Relaxed structures: Fm-3m CaO(100) on Pm-3m Ca3SnO(100)

4 cells of CaO(100) on 2 of Ca3SnO(100), with [001] along [001]; the film is strained by +0.3% and +0.3% in the plane and +0.1% along its normal. The learned potential PET-MAD placed the film on the substrate, for up to three pairs of terminations. DFT then relaxed up to 6 Å on each side of the interface, with the rest of the substrate held and the rest of the film rigid, and the same atoms of each slab alone.

The interface (62 Ca, 42 O and 10 Sn atoms), relaxed in r2SCAN+rVV10:
114
Lattice="0 4.8088 0 -9.6175 0 0 0 0 56" pbc="T T F"
O -2.347 2.407 6.619
Ca -2.869 4.805 6.633
Ca -0.239 2.405 6.668
Sn -0.009 0.001 8.747
Ca -6.953 2.404 8.85
Ca -2.686 2.403 8.904
Sn -4.825 0 9.082
Ca -0.005 2.406 11.184
Ca -7.229 0.001 11.27
Ca -2.39 0.001 11.31
O -7.233 2.403 11.258
O -2.388 2.403 11.335
Ca -4.811 2.406 11.398
Sn -4.809 0 13.695
Sn 0 0 13.695
Ca -7.213 2.404 13.695
Ca -2.404 2.404 13.695
Ca -7.213 0 16.1
Ca -2.404 0 16.1
O -7.213 2.404 16.1
Ca -4.809 2.404 16.1
O -2.404 2.404 16.1
Ca 0 2.404 16.1
Sn -4.809 0 18.504
Sn 0 0 18.504
Ca -7.213 2.404 18.504
Ca -2.404 2.404 18.504
Ca -7.213 0 20.909
Ca -2.404 0 20.909
O -7.213 2.404 20.909
Ca -4.809 2.404 20.909
O -2.404 2.404 20.909
Ca 0 2.404 20.909
Sn -4.809 0 23.313
Sn 0 0 23.313
Ca -7.213 2.404 23.313
Ca -2.404 2.404 23.313
Ca -0.006 2.405 25.602
Ca -7.204 0.001 25.704
Ca -2.405 0 25.719
O -7.205 2.405 25.679
O -2.402 2.405 25.714
Ca -4.802 2.405 25.818
Sn -0.033 0.001 27.965
Ca -7.515 2.406 28.079
Ca -2.133 2.405 28.109
Sn -4.732 0.002 28.2
Ca -7.44 0.002 30.24
Ca -4.957 2.407 30.222
O -7.107 2.407 30.317
O -7.34 0.004 32.566
Ca -0.207 0.004 32.649
Ca -7.415 2.408 32.585
O -4.809 2.408 32.551
Ca -4.812 0.004 32.709
Ca -2.422 2.409 32.736
O -2.507 0.004 32.818
O -0.131 2.409 32.8
Ca -7.327 0.006 35.012
O -4.924 0.005 35.017
O -0.086 0.005 35.048
O -7.283 2.41 35.03
Ca -4.916 2.41 35.039
Ca -2.487 0.006 35.095
O -2.519 2.41 35.069
Ca -0.079 2.41 35.072
O -7.312 0.009 37.437
Ca -4.908 0.009 37.437
O -2.504 0.009 37.437
Ca -0.099 0.009 37.437
Ca -7.312 2.413 37.437
O -4.908 2.413 37.437
Ca -2.504 2.413 37.437
O -0.099 2.413 37.437
Ca -7.312 0.009 39.836
O -4.908 0.009 39.836
Ca -2.504 0.009 39.836
O -0.099 0.009 39.836
O -7.312 2.413 39.836
Ca -4.908 2.413 39.836
O -2.504 2.413 39.836
Ca -0.099 2.413 39.836
O -7.312 0.009 42.234
Ca -4.908 0.009 42.234
O -2.504 0.009 42.234
Ca -0.099 0.009 42.234
Ca -7.312 2.413 42.234
O -4.908 2.413 42.234
Ca -2.504 2.413 42.234
O -0.099 2.413 42.234
Ca -7.312 0.009 44.633
O -4.908 0.009 44.633
Ca -2.504 0.009 44.633
O -0.099 0.009 44.633
O -7.312 2.413 44.633
Ca -4.908 2.413 44.633
O -2.504 2.413 44.633
Ca -0.099 2.413 44.633
O -7.313 0.008 47.011
Ca -4.907 0.009 47.021
O -2.505 0.008 47.011
Ca -0.098 0.009 47.021
Ca -7.311 2.413 47.021
O -4.909 2.413 47.011
Ca -2.502 2.413 47.021
O -0.1 2.413 47.011
Ca -7.311 0.007 49.382
O -4.909 0.006 49.352
Ca -2.503 0.007 49.382
O -0.1 0.006 49.352
O -7.313 2.41 49.352
Ca -4.907 2.411 49.382
O -2.504 2.41 49.352
Ca -0.098 2.411 49.382

The strained slab of Fm-3m CaO(100) alone (32 Ca and 32 O atoms), relaxed in r2SCAN+rVV10:
64
Lattice="0 4.8088 0 -9.6175 0 0 0 0 30.24" pbc="T T F"
O -7.304 0.013 6.804
Ca -4.899 0.013 6.783
O -2.495 0.013 6.804
Ca -0.091 0.013 6.783
Ca -7.304 2.418 6.783
O -4.9 2.417 6.804
Ca -2.495 2.418 6.783
O -0.091 2.417 6.804
Ca -7.304 0.013 9.139
O -4.9 0.013 9.129
Ca -2.495 0.013 9.139
O -0.091 0.013 9.129
O -7.304 2.418 9.129
Ca -4.9 2.418 9.139
O -2.495 2.418 9.129
Ca -0.091 2.418 9.139
O -7.304 0.014 11.522
Ca -4.9 0.014 11.522
O -2.495 0.014 11.522
Ca -0.091 0.014 11.522
Ca -7.304 2.418 11.522
O -4.9 2.418 11.522
Ca -2.495 2.418 11.522
O -0.091 2.418 11.522
Ca -7.304 0.014 13.921
O -4.9 0.014 13.921
Ca -2.495 0.014 13.921
O -0.091 0.014 13.921
O -7.304 2.418 13.921
Ca -4.9 2.418 13.921
O -2.495 2.418 13.921
Ca -0.091 2.418 13.921
O -7.304 0.014 16.32
Ca -4.9 0.014 16.32
O -2.495 0.014 16.32
Ca -0.091 0.014 16.32
Ca -7.304 2.418 16.32
O -4.9 2.418 16.32
Ca -2.495 2.418 16.32
O -0.091 2.418 16.32
Ca -7.304 0.014 18.718
O -4.9 0.014 18.718
Ca -2.495 0.014 18.718
O -0.091 0.014 18.718
O -7.304 2.418 18.718
Ca -4.9 2.418 18.718
O -2.495 2.418 18.718
Ca -0.091 2.418 18.718
O -7.305 0.013 21.097
Ca -4.898 0.014 21.106
O -2.496 0.013 21.097
Ca -0.09 0.014 21.106
Ca -7.303 2.418 21.106
O -4.901 2.418 21.097
Ca -2.494 2.418 21.106
O -0.092 2.418 21.097
O -4.9 0.011 23.438
O -0.091 0.011 23.438
O -7.305 2.415 23.438
O -2.496 2.415 23.438
Ca -7.303 0.012 23.467
Ca -2.494 0.012 23.467
Ca -4.899 2.416 23.467
Ca -0.09 2.416 23.467
